Relaxed structures: amorphous SiO2/HfO2 with an oxide layer of 50% Al and 50% Te

Each slab has the added oxide between SiO2 below and HfO2 above. Learned potentials melted, quenched and relaxed it. DFT then relaxed only its middle, for up to 12 steps.

A slab (Al4Hf24O110Si24Te4), relaxed in r2SCAN:
166
Lattice="10.5 0 0 0 10.5 0 0 0 29" pbc="T T F"
O 3.78 10.468 5.049
O 1.109 0.936 5.128
O 9.047 0.356 5.339
O 6.567 9.819 5.308
O 8.426 7.992 5.466
Si 2.573 0.771 5.809
Si 8.095 9.594 5.84
Si 10.237 1.318 5.963
O 10.096 2.97 5.973
O 6.473 6.124 5.965
Si 5.128 10.182 5.973
O 3.135 2.263 6.147
O 8.878 5.301 6.212
Si 7.968 6.648 6.322
O 5.051 3.951 6.492
O 5.435 1.147 6.655
Si 4.541 2.48 6.943
Si 9.962 4.317 6.935
O 4.681 8.892 6.858
Si 5.628 5.337 7.116
O 0.673 5.413 7.215
O 2.347 10.496 7.244
O 10.433 0.871 7.518
O 8.275 9.634 7.453
O 2.32 7.533 7.633
O 4.578 6.407 7.723
O 7.896 7.128 7.891
Si 3.906 7.888 7.872
Si 0.96 6.769 8.109
O 10.276 7.886 8.096
Si 1.273 0.52 8.349
O 6.603 4.826 8.314
O 9.624 3.639 8.382
Si 8.754 8.41 8.405
O 4.354 2.448 8.55
O 1.822 1.855 9.059
O 4.193 8.492 9.411
O 0.979 9.805 9.365
Si 3.125 2.695 9.558
O 2.772 4.261 9.619
O 1.139 6.336 9.643
Si 6.828 4.958 9.902
O 8.374 8.889 9.881
Si 9.546 3.658 9.989
O 8.387 4.732 10.325
O 6.512 6.481 10.388
Si 1.676 5.083 10.506
O 9.208 2.194 10.608
O 0.409 4.092 10.72
O 5.966 3.939 10.795
Si 1.113 9.368 10.919
O 3.454 2.126 11.036
Si 3.928 8.67 11.017
O 2.343 8.348 11.192
Si 8.662 9.104 11.458
O 1.487 0.296 11.573
O 10.26 8.77 11.55
O 4.03 10.189 11.732
Si 2.929 0.91 11.94
O 2.279 5.566 11.883
Si 6.428 6.999 11.906
O 8.372 0.122 11.963
O 4.965 7.794 11.959
Si 8.851 1.688 12.111
O 7.631 8.076 12.226
Al 6.368 3.792 12.464
O 7.702 2.647 12.746
O 6.602 5.674 12.925
O 10.145 1.672 13.127
O 2.543 1.546 13.412
Al 1.886 5.306 13.527
O 5.138 3.333 13.627
O 1.088 3.793 13.705
Si 1.004 2.221 13.84
O 0.728 6.54 14.136
O 2.248 9.046 14.069
O 9.538 8.861 14.162
O 3.372 5.286 14.453
Si 4.472 4.199 14.789
Te 3.941 9.176 14.796
Te 0.5 8.104 15.069
O 6.868 10.058 15.226
Te 7.43 5.694 15.258
O 6.847 7.458 15.268
O 1.088 1.783 15.395
Al 8.127 8.781 15.358
Te 7.651 1.311 15.573
O 5.752 4.927 15.576
Al 2.688 1.764 15.986
O 3.801 3.215 16.003
O 3.776 7.742 15.987
O 3.522 0.12 16.14
O 9.116 0.177 16.085
O 8.589 3.225 16.059
O 9.272 7.413 16.108
O 7.766 5.605 17.433
O 7.431 1.357 17.562
O 2.481 1.878 17.763
Hf 9.103 3.682 17.829
O 10.313 5.336 17.928
Hf 4.093 7.151 17.882
O 7.905 8.841 17.867
O 5.215 8.988 17.934
O 5.109 5.307 17.954
O 10.415 8.952 17.995
O 4.932 1.854 18.133
O 10.128 1.911 18.079
Hf 9.174 7.167 18.117
Hf 9.084 0.077 18.177
Hf 3.864 3.649 18.227
Hf 3.866 0.043 18.312
O 2.659 5.714 18.251
O 2.78 8.555 18.503
O 7.612 3.581 19.222
Hf 6.472 1.822 19.412
Hf 1.163 1.914 19.408
Hf 6.517 5.373 19.365
Hf 6.569 8.857 19.426
Hf 1.137 5.247 19.456
Hf 1.173 9.028 19.517
O 2.405 3.576 19.615
O 7.753 7.026 19.627
O 7.691 0.146 19.712
O 2.382 0.232 19.669
O 0.179 7.125 19.84
O 5.163 7.133 19.814
O 5.162 0.079 19.936
O 10.391 0.155 19.919
O 10.399 3.643 19.92
O 5.164 3.656 19.911
O 1.084 1.877 21.567
O 6.337 1.878 21.572
O 1.087 5.373 21.565
O 6.336 5.379 21.573
O 1.086 8.874 21.567
O 6.339 8.874 21.571
O 3.811 1.88 21.769
O 9.057 1.878 21.76
O 3.809 5.381 21.767
O 9.059 5.381 21.76
O 3.809 8.882 21.769
O 9.061 8.878 21.761
Hf 10.174 0.13 22.049
Hf 10.174 3.629 22.047
Hf 10.175 7.129 22.047
Hf 4.925 0.13 22.06
Hf 4.925 3.632 22.057
Hf 4.923 7.132 22.059
Hf 2.338 1.879 23.153
Hf 7.591 1.877 23.154
Hf 2.337 5.377 23.153
Hf 7.593 5.379 23.154
Hf 2.336 8.878 23.154
Hf 7.593 8.876 23.154
O 1.045 0.129 23.522
O 6.299 0.128 23.529
O 1.044 3.63 23.521
O 6.298 3.632 23.53
O 1.044 7.129 23.522
O 6.297 7.134 23.529
O 3.485 0.13 23.584
O 8.74 0.128 23.576
O 3.486 3.629 23.581
O 8.738 3.629 23.573
O 3.483 7.129 23.582
O 8.74 7.127 23.578

A slab (Al4Hf24O110Si24Te4), relaxed in r2SCAN:
166
Lattice="10.5 0 0 0 10.5 0 0 0 29" pbc="T T F"
O 0.8 4.905 5.136
O 2.121 7.28 5.12
O 3.674 9.359 5.425
O 4.831 1.484 5.529
O 0.813 2.128 5.481
O 10.127 7.461 5.491
O 3.021 3.514 5.597
Si 0.868 6.426 5.704
O 6.137 9.443 5.76
Si 1.425 3.586 5.884
O 0.05 10.174 5.894
Si 4.831 10.38 6.004
Si 3.241 7.932 6.092
Si 4.372 2.923 6.285
O 5.405 4.219 6.27
O 4.287 6.705 6.276
Si 9.913 8.779 6.444
O 6.742 6.724 6.513
Si 0.687 0.964 6.631
O 8.355 8.876 6.674
Si 6.857 8.357 6.756
Si 5.452 5.758 6.883
O 1.055 6.288 7.322
O 2.126 0.716 7.374
O 1.073 3.748 7.46
O 2.691 8.242 7.609
O 4.603 10.493 7.596
O 4.023 2.496 7.828
O 10.264 1.556 7.855
O 0.096 8.623 7.907
Si 3.498 0.993 8.226
Si 1.317 7.613 8.212
O 6.269 8.581 8.242
O 5.309 5.519 8.49
Si 0.381 2.865 8.614
O 9.622 3.615 9.273
O 1.499 2.585 9.732
O 1.458 7.194 9.75
O 3.409 0.609 9.813
Si 6.407 8.716 9.841
Si 5.165 5.954 10.051
O 5.341 7.568 10.337
O 6.233 10.305 10.336
O 7.885 8.334 10.413
O 7.697 2.285 10.497
Si 9.007 3.251 10.717
O 6.357 5.097 10.695
O 10.411 9.014 10.749
O 3.823 5.39 10.808
Si 1.167 8.04 11.098
Si 7.156 0.895 11.166
Si 2.935 0.078 11.281
Si 1.266 2.532 11.337
O 2.425 9.053 11.282
Si 8.946 9.081 11.392
O 8.745 4.652 11.454
O 8.506 0.121 11.556
O 10.176 2.553 11.616
O 1.756 1.07 11.814
O 2.062 3.765 12.014
Si 7.301 5.124 11.986
O 4.571 3.096 12.06
Si 3.566 4.386 12.07
O 0.805 7.109 12.355
O 4.039 0.139 12.484
O 6.446 1.362 12.559
O 7.311 6.557 12.621
O 9.052 8.586 12.928
O 6.863 3.964 13.046
Si 5.796 2.773 13.082
O 3.857 5.12 13.473
Al 10.141 7.408 13.62
Al 7.166 6.995 14.27
Te 4.062 0.271 14.428
O 6.583 8.678 14.482
Te 0.853 0.193 14.566
O 2.463 1.379 14.581
O 5.318 2.523 14.603
O 8.892 6.7 14.793
O 2.934 9.32 14.766
Te 7.801 10.072 14.751
Si 4.388 5.622 14.928
O 9.995 1.416 14.994
O 5.922 6.047 14.97
O 0.484 8.146 14.972
O 3.388 6.808 15.347
O 4.229 4.5 16.114
O 8.692 9.075 16.148
O 7.006 0.442 16.209
Hf 2.167 7.97 16.237
Al 4.986 2.879 16.319
Al 9.626 7.454 16.268
O 1.087 10.174 16.369
O 8.063 3.499 16.673
O 4.326 1.287 16.8
Te 9.786 2.799 16.833
O 0.655 6.689 16.842
O 9.396 1.206 17.841
O 8.839 6.818 17.782
O 5.706 3.56 17.866
O 2.842 6.729 17.993
O 6.082 9.027 18.042
O 2.771 9.337 18
Hf 7.878 10.145 17.973
O 2.627 4.12 18.097
O 6.14 6.215 18.1
O 9.892 4.334 18.156
Hf 7.818 5.059 18.249
Hf 4.367 5.295 18.326
Hf 4.663 0.042 18.367
Hf 1.089 5.405 18.444
O 9.72 9.214 18.371
Hf 0.838 10.428 18.369
O 6.568 0.955 18.846
O 1.35 1.714 18.785
O 4.186 1.535 19.626
Hf 6.002 2.669 19.697
Hf 2.579 2.887 19.706
O 0.83 6.95 19.702
Hf 6.157 7.728 19.672
Hf 9.405 7.736 19.724
Hf 2.737 8.024 19.694
O 7.583 3.924 19.873
O 4.382 6.728 19.901
O 7.834 6.538 20.013
O 7.831 9.178 20.008
O 4.423 4.094 20.066
O 4.421 9.292 20.096
O 1.186 9.491 20.122
O 1.164 4.277 20.175
O 2.658 2.901 21.772
O 6.155 2.902 21.774
O 9.657 2.897 21.776
O 2.658 8.149 21.788
O 9.656 8.146 21.787
O 6.156 8.15 21.788
O 2.658 0.175 21.975
O 6.16 0.175 21.978
O 9.658 0.17 21.98
O 2.657 5.427 21.973
O 6.163 5.427 21.978
O 9.66 5.425 21.974
Hf 0.908 4.312 22.258
Hf 4.409 4.315 22.258
Hf 7.91 4.313 22.261
Hf 0.909 9.56 22.271
Hf 4.408 9.562 22.271
Hf 7.907 9.56 22.273
Hf 9.659 1.646 23.36
Hf 2.659 1.651 23.357
Hf 6.159 1.65 23.359
Hf 2.659 6.894 23.367
Hf 6.16 6.896 23.369
Hf 9.66 6.893 23.367
O 0.911 2.941 23.729
O 4.405 2.943 23.729
O 7.904 2.939 23.731
O 0.909 8.188 23.743
O 4.407 8.188 23.743
O 7.904 8.187 23.745
O 0.909 0.502 23.79
O 4.409 0.504 23.788
O 7.909 0.501 23.793
O 0.908 5.747 23.789
O 4.408 5.748 23.787
O 7.914 5.746 23.792

A slab (Al4Hf24O110Si24Te4), relaxed in r2SCAN:
166
Lattice="10.5 0 0 0 10.5 0 0 0 29" pbc="T T F"
O 8.537 1.519 5.111
O 7.627 9.33 5.147
O 7.318 6.586 5.213
O 9.685 7.836 5.343
O 8.149 4.062 5.386
O 0.241 3.421 5.454
O 1.026 5.926 5.617
Si 7.677 0.293 5.842
Si 9.214 2.897 5.77
O 5.529 4.662 5.758
Si 8.112 7.9 5.777
Si 7.079 5.138 5.947
O 2.837 4.144 6.005
Si 0.442 7.311 6.196
O 6.146 0.677 6.275
Si 1.261 4.443 6.255
O 1.574 8.473 6.462
Si 4.309 4.074 6.684
O 4.557 2.524 6.996
O 8.451 0.153 7.259
O 9.367 2.627 7.368
O 7.882 7.853 7.398
O 7.405 5.312 7.539
Si 5.653 1.527 7.594
O 10.353 6.924 7.646
O 3.285 7.091 7.759
Si 2.449 8.462 7.845
O 0.984 4.418 7.875
Si 8.473 1.536 8.128
O 4.376 4.827 8.118
O 7.002 2.208 8.198
O 3.362 9.729 8.193
Si 7.291 6.694 8.387
O 5.745 7.101 8.536
Si 4.351 6.326 8.694
O 5.406 0.515 8.812
O 1.538 8.37 9.177
Si 4.059 10.447 9.409
Si 0.589 4.607 9.465
O 8.937 1.19 9.639
O 7.762 6.865 9.892
O 3.313 1.289 9.97
O 0.006 3.175 10.014
O 9.945 5.607 9.987
O 4.282 6.018 10.296
O 4.343 9.408 10.623
Si 9.468 2.214 10.737
O 1.726 4.937 10.675
Si 9.124 6.772 10.692
Si 1.025 8.469 10.654
O 9.949 8.15 10.834
O 1.322 10.005 11.12
O 4.36 3.421 11.285
Si 3.701 1.959 11.389
Si 4.621 5.021 11.511
O 8.195 2.857 11.608
O 1.823 7.415 11.597
O 10.205 1.415 11.948
Si 1.967 5.859 12.024
O 6.12 5.249 12.112
Si 1.115 0.688 12.169
O 4.728 0.951 12.181
O 2.278 1.846 12.214
O 8.604 6.379 12.188
Si 4.616 9.817 12.162
O 3.493 5.501 12.581
O 5.835 9.029 12.837
Si 7.412 5.689 12.995
O 3.343 9.328 13.053
Te 8.202 2.589 13.535
O 1.281 5.749 13.512
O 1.047 0.03 13.658
O 8.129 4.459 13.802
O 6.451 2.427 14.124
Al 5.588 7.938 14.123
O 6.889 6.68 14.202
Si 2.34 9.705 14.259
O 4.362 6.885 14.856
O 1.892 8.373 15.006
O 8.031 0.123 15.086
Hf 2.468 6.4 15.051
O 3.123 0.323 15.153
Te 2.816 2.291 15.281
O 5.426 4.593 15.397
O 6.015 8.434 15.779
O 2.715 4.573 16.089
Te 9.728 10.444 16.062
Hf 6.171 6.297 16.247
Al 7.163 9.604 16.225
Te 6.236 3.157 16.268
O 4.342 2.123 16.439
O 8.738 8.714 16.463
O 1.738 1.872 16.733
O 7.603 4.713 16.711
O 9.159 1.594 16.779
O 2.393 6.876 17.151
O 5.261 3.995 17.862
O 4.779 6.68 17.884
O 7.323 6.86 17.943
Hf 3.283 5.074 17.976
O 1.977 10.035 18.036
O 7.088 10.061 17.952
O 4.41 10.067 18.067
O 9.854 10.105 18.126
Hf 3.123 1.254 18.212
O 10.068 3.474 18.289
Hf 3.107 8.379 18.289
O 9.865 6.75 18.438
Al 9.092 1.947 18.493
Hf 8.723 5.079 18.464
Hf 8.601 8.436 18.552
O 2.807 3.259 18.691
O 7.511 2.593 18.863
O 1.779 5.361 19.398
Hf 5.777 10.061 19.5
Hf 5.952 6.716 19.624
Hf 0.687 10.139 19.647
Hf 1.003 3.42 19.701
Hf 5.914 3.392 19.667
O 1.692 8.143 19.664
O 1.845 1.363 19.802
O 4.876 1.506 19.844
O 7.206 5.078 19.805
Al 0.584 6.661 19.858
O 7.057 8.455 19.934
O 9.818 1.422 20.034
O 4.501 8.406 19.985
O 4.607 5.082 20.081
O 9.965 5.033 20.223
O 9.788 8.597 20.194
O 5.762 3.251 21.737
O 5.76 6.756 21.739
O 5.76 10.262 21.735
O 0.515 3.247 21.758
O 0.513 6.751 21.761
O 0.514 10.253 21.759
O 8.487 3.248 21.945
O 3.233 3.254 21.941
O 3.231 6.755 21.937
O 8.488 6.752 21.948
O 3.231 10.255 21.939
O 8.487 10.251 21.943
Hf 4.35 1.505 22.22
Hf 9.605 1.5 22.24
Hf 4.349 5.005 22.221
Hf 9.602 5 22.242
Hf 4.348 8.506 22.218
Hf 9.603 8.503 22.242
Hf 7.01 3.249 23.326
Hf 1.769 3.251 23.34
Hf 1.769 6.752 23.34
Hf 7.01 6.753 23.327
Hf 1.769 10.252 23.34
Hf 7.011 10.253 23.324
O 0.474 1.504 23.717
O 5.718 1.509 23.696
O 0.472 5.002 23.717
O 5.717 5.007 23.694
O 0.474 8.504 23.717
O 5.718 8.512 23.689
O 2.918 1.501 23.757
O 8.16 1.499 23.759
O 2.917 5.004 23.755
O 8.156 5 23.758
O 2.918 8.502 23.756
O 8.158 8.503 23.76

A slab (Al4Hf24O110Si24Te4), relaxed in r2SCAN:
166
Lattice="10.5 0 0 0 10.5 0 0 0 29" pbc="T T F"
O 0.289 7.352 5.1
O 8.168 8.371 5.099
O 5.524 9.154 5.23
O 7.539 0.433 5.258
O 8.546 5.795 5.308
O 2.95 8.216 5.305
O 7.878 3.098 5.634
Si 9.219 7.242 5.633
Si 7.068 9.426 5.7
O 3.415 0.221 5.96
O 9.895 1.526 6.027
O 10.325 4.081 6.005
Si 1.636 7.568 6.026
Si 4.06 9.236 5.959
Si 8.265 1.59 6.135
Si 8.732 4.411 6.127
O 1.94 2.366 6.154
Si 0.412 2.685 6.57
O 2.099 6.208 6.799
Si 2.875 1.327 7.004
O 1.203 8.597 7.216
O 9.375 7.399 7.25
O 7.112 9.356 7.332
O 4.313 8.902 7.511
O 7.849 1.303 7.714
O 4.19 2.051 7.65
O 8.316 4.594 7.67
Si 10.303 8.498 8.014
O 9.588 9.929 7.964
O 1.874 0.763 8.194
O 0.317 2.795 8.199
O 5.764 4.244 8.199
O 3.12 4.274 8.224
Si 2.657 5.803 8.274
Si 8.041 10.284 8.3
Si 4.426 3.384 8.553
O 3.954 6.67 8.73
Si 7.208 4.559 8.808
Si 4.184 8.252 8.979
Si 0.98 1.739 9.203
O 1.413 5.852 9.286
O 7.288 6.015 9.502
O 0.267 8.416 9.58
O 5.568 8.407 9.78
O 2.926 8.806 9.836
O 7.6 10.1 9.82
O 7.512 3.483 9.975
O 4.659 2.834 10.082
O 10.251 1.306 10.201
O 2.019 2.527 10.169
Si 1.514 8.671 10.643
O 9.715 6.007 10.672
Si 6.791 8.968 10.667
Si 0.812 5.949 10.773
Si 8.144 6.31 10.847
O 7.862 7.851 11.145
O 1.461 7.249 11.487
Si 1.893 3.176 11.637
Si 7.506 3.668 11.585
O 1.234 4.642 11.641
Si 4.718 2.523 11.675
O 1.377 9.899 11.653
Si 9.874 1.666 11.755
O 8.815 2.84 12.031
O 7.64 5.241 11.97
O 6.22 9.605 11.978
O 6.112 3.151 12.229
O 4.605 1.03 12.256
O 3.373 3.276 12.287
O 0.863 2.158 12.433
O 9.532 0.418 12.675
Si 5.318 10.293 13.102
Hf 0.834 10.495 13.541
O 4.299 9.298 13.808
O 1.658 8.627 14.082
O 6.434 0.366 14.174
O 7.369 8.293 14.247
Te 4.155 6.224 14.343
O 9.822 9.322 14.536
O 2.688 0.612 14.613
O 5.857 5.544 14.83
Al 8.055 9.912 14.763
O 0.474 1.406 15.132
Te 0.233 7.721 15.081
Te 2.395 2.41 15.316
O 3.584 4.784 15.376
O 8.269 1.051 15.543
O 4.491 2.477 15.638
Hf 3.233 9.382 15.64
O 3.795 7.422 15.725
Hf 6.262 1.321 16.049
Al 5.272 4.156 15.965
Te 7.067 7.527 15.959
O 8.582 6.46 16.099
O 4.992 10.054 16.31
Al 9.739 1.508 16.44
O 6.791 3.298 16.353
O 1.139 8.525 16.509
O 7.978 9.172 16.487
O 2.102 2.331 17.15
O 9.774 3.133 17.104
O 9.796 0.234 17.668
O 6.318 5.492 17.654
O 2.843 10.061 17.693
Hf 8.151 4.452 17.756
O 2.473 5.177 17.818
O 6.684 0.519 17.853
O 9.986 5.413 18.014
Hf 0.986 3.962 18.237
Hf 4.997 9.466 18.315
Al 8.196 9.738 18.348
Hf 0.785 9.502 18.41
O 4.314 7.649 18.747
O 6.738 8.43 18.655
O 9.47 8.477 18.762
O 4.697 2.228 18.899
O 7.703 3.137 19.099
O 1.35 7.717 19.216
Hf 2.931 1.378 19.403
Hf 2.871 6.317 19.375
Hf 6.166 6.544 19.359
Hf 10.017 6.709 19.528
Hf 6.536 1.668 19.576
O 1.598 2.756 19.608
O 8.079 5.781 19.681
O 1.404 0.02 19.921
O 7.92 0.116 19.915
O 4.643 10.451 19.946
O 1.071 5.299 19.973
O 4.618 5.389 19.974
O 2.888 1.306 21.588
O 6.385 1.303 21.587
O 9.888 1.301 21.587
O 2.881 6.554 21.582
O 6.387 6.552 21.584
O 9.89 6.551 21.584
O 2.886 4.028 21.778
O 6.388 4.026 21.778
O 9.887 4.023 21.774
O 2.888 9.28 21.779
O 6.387 9.276 21.776
O 9.887 9.276 21.775
Hf 1.136 5.146 22.066
Hf 4.637 5.144 22.066
Hf 8.139 5.143 22.067
Hf 1.138 10.396 22.07
Hf 4.638 10.397 22.07
Hf 8.138 10.394 22.069
Hf 2.886 2.561 23.171
Hf 6.387 2.559 23.169
Hf 9.887 2.559 23.169
Hf 2.885 7.809 23.167
Hf 6.386 7.809 23.166
Hf 9.887 7.808 23.167
O 1.137 1.268 23.542
O 4.638 1.269 23.543
O 8.136 1.267 23.538
O 1.136 6.517 23.54
O 4.633 6.519 23.534
O 8.139 6.517 23.537
O 1.135 3.71 23.596
O 4.636 3.71 23.596
O 8.138 3.709 23.597
O 1.136 8.959 23.596
O 4.637 8.959 23.596
O 8.136 8.958 23.595

A slab (Al4Hf24O110Si24Te4), relaxed in r2SCAN:
166
Lattice="10.5 0 0 0 10.5 0 0 0 29" pbc="T T F"
O 8.62 4.161 5.066
O 0.747 5.16 5.224
O 5.714 4.137 5.258
O 2.702 7.331 5.351
O 5.277 7.773 5.537
O 3.892 2.138 5.686
Si 7.195 4.681 5.736
O 7.341 6.293 5.675
Si 10.064 4.243 5.885
Si 2.022 5.938 5.94
O 3.81 9.864 5.863
O 3.202 4.806 5.974
Si 4.367 3.67 6.108
Si 3.845 8.242 6.105
O 0.061 2.708 6.234
O 7.486 8.92 6.323
Si 6.628 7.547 6.391
O 9.301 0.423 6.504
Si 3.911 0.792 6.644
O 9.757 8.275 7.237
Si 8.727 9.537 7.155
O 7.202 4.192 7.274
O 9.688 4.899 7.337
O 1.394 6.51 7.323
Si 9.943 1.676 7.359
O 5.21 1.019 7.639
O 2.667 0.768 7.654
O 4.679 3.568 7.698
O 3.847 7.892 7.709
O 6.277 7.185 7.958
Si 0.535 7.675 8.043
Si 8.517 4.153 8.194
O 8.979 2.593 8.31
O 1.433 8.998 8.287
O 0.371 0.977 8.49
Si 5.148 2.332 8.626
O 8.257 10.079 8.605
Si 1.675 0.043 8.691
Si 4.896 7.31 8.816
O 6.619 2.579 9.304
O 4.257 5.964 9.445
O 8.233 5.041 9.487
O 0.02 7.068 9.459
O 4.15 2.244 9.904
O 5.111 8.351 10.026
O 2.355 0.062 10.121
Si 8.551 9.959 10.219
O 10.133 9.845 10.615
Si 7.133 2.204 10.793
O 1.868 5.727 10.758
O 8.04 0.862 10.856
Si 3.481 5.67 10.851
Si 0.449 6.477 10.898
O 7.95 8.655 11.021
Si 8.399 4.992 11.079
O 4.024 4.264 11.4
O 9.947 5.303 11.43
O 7.962 3.474 11.474
Si 4.319 2.623 11.572
Si 4.687 8.277 11.592
Si 2.744 0.107 11.665
O 5.837 1.907 11.712
O 7.507 6.134 11.799
O 3.799 6.941 11.829
O 0.332 7.693 11.988
O 4.025 9.683 11.965
O 3.013 1.652 12.117
Si 0.108 9.317 12.103
Si 7.483 7.702 12.276
O 5.953 8.103 12.545
O 1.535 9.944 12.471
O 9.603 9.949 13.208
O 4.503 2.93 13.384
Te 9.818 2.041 13.637
O 8.218 7.881 13.71
O 1.935 4.139 13.987
O 0.986 1.481 14.115
Te 5.329 4.405 14.395
Hf 2.878 2.279 14.545
Al 8.36 9.782 14.508
O 8.378 1.126 14.627
O 3.704 0.487 14.699
Te 1.421 5.701 14.829
O 9.733 3.344 15.041
O 6.961 3.695 14.989
O 6.655 9.325 15.01
O 3.079 6.459 15.257
O 5.937 6.414 15.573
O 4.199 3.681 15.689
O 9.451 6.498 15.743
Hf 7.681 7.409 15.733
Hf 5.038 10.188 15.806
O 8.817 9.238 16.214
O 6.187 1.294 16.326
Hf 7.952 2.491 16.301
Al 4.428 6.859 16.34
O 2.03 2.271 16.42
O 0.954 4.868 16.527
Al 0.401 3.082 16.608
O 9.893 1.57 16.7
O 4.487 8.527 16.861
O 9.216 3.905 17.546
Hf 9.891 6.16 17.63
O 4.153 0.355 17.66
O 7.851 6.674 17.66
O 4.082 5.938 17.791
O 1.008 10.184 17.775
Hf 9.419 10.492 17.759
O 1.152 7.089 18.007
O 7.899 1.377 18.118
Hf 2.389 1.399 18.248
O 6.251 3.544 18.181
Hf 5.749 1.647 18.307
O 0.818 2.873 18.558
Al 2.645 6.492 18.676
O 3.898 2.614 18.86
O 9.558 7.935 19.01
O 6.149 8.364 19.074
Hf 4.715 4.502 19.16
Hf 4.445 9.335 19.181
Hf 0.948 8.903 19.338
Te 9.634 3.295 19.393
O 2.898 8.044 19.448
O 9.722 5.207 19.634
Hf 7.597 7.286 19.564
O 9.894 10.452 19.72
O 2.63 0.049 19.773
O 5.83 0.311 19.761
O 2.812 5.205 19.796
O 6.275 5.674 19.832
O 0.958 3.983 21.405
O 4.456 3.989 21.403
O 7.964 3.983 21.405
O 0.961 9.233 21.413
O 4.46 9.237 21.41
O 7.969 9.232 21.414
O 0.956 1.261 21.608
O 4.458 1.263 21.602
O 7.961 1.259 21.607
O 0.959 6.511 21.606
O 4.461 6.515 21.598
O 7.961 6.512 21.602
Hf 2.707 0.149 21.895
Hf 6.208 0.15 21.895
Hf 9.71 0.147 21.899
Hf 2.71 5.401 21.887
Hf 6.209 5.402 21.886
Hf 9.71 5.398 21.891
Hf 0.957 2.738 22.993
Hf 4.457 2.739 22.987
Hf 7.959 2.736 22.991
Hf 0.961 7.984 22.997
Hf 4.462 7.985 22.993
Hf 7.963 7.983 22.996
O 2.708 1.593 23.417
O 6.206 1.592 23.415
O 9.707 1.59 23.421
O 2.707 4.033 23.361
O 6.206 4.032 23.357
O 9.708 4.032 23.366
O 2.714 6.838 23.415
O 6.21 6.839 23.414
O 9.709 6.837 23.419
O 2.709 9.281 23.369
O 6.211 9.281 23.366
O 9.713 9.279 23.376
